Relaxed crystal structures

Cd2ZnO3 (Cmc21), relaxed in r2SCAN:
{"group": "Cmc2_1", "cell": {"a": 10.548, "b": 6.079, "c": 5.454}, "sites": [["Zn", "4a", 0, 0.3396, 0], ["Cd", "8b", 0.3376, 0.3271, -0.0048], ["O", "4a", 0, 0.3625, 0.3614], ["O", "8b", 0.3462, 0.3214, 0.4035]]}

Cd2ZnO3 (R3m), relaxed in r2SCAN:
{"group": "R3m", "cell": {"a": 3.317, "c": 24.495}, "sites": [["Cd", "3a", 0, 0, 0.3954], ["Cd", "3a", 0, 0, 0.1742], ["Zn", "3a", 0, 0, 0.6274], ["O", "3a", 0, 0, -0.004], ["O", "3a", 0, 0, 0.7766], ["O", "3a", 0, 0, 0.5518]]}

Sr2AuO3 (C2/m), relaxed in r2SCAN:
{"group": "C2/m", "cell": {"a": 5.65, "b": 12.559, "c": 5.648, "beta": 103.59}, "sites": [["Sr", "4g", 0, 0.3542, 0], ["Sr", "4h", 0, 0.854, 0.5], ["Au", "2a", 0, 0, 0], ["Au", "2d", 0.5, 0, 0.5], ["O", "4g", 0, 0.162, 0], ["O", "4h", 0, 0.6634, 0.5], ["O", "4i", 0.7743, 0, 0.2228]]}
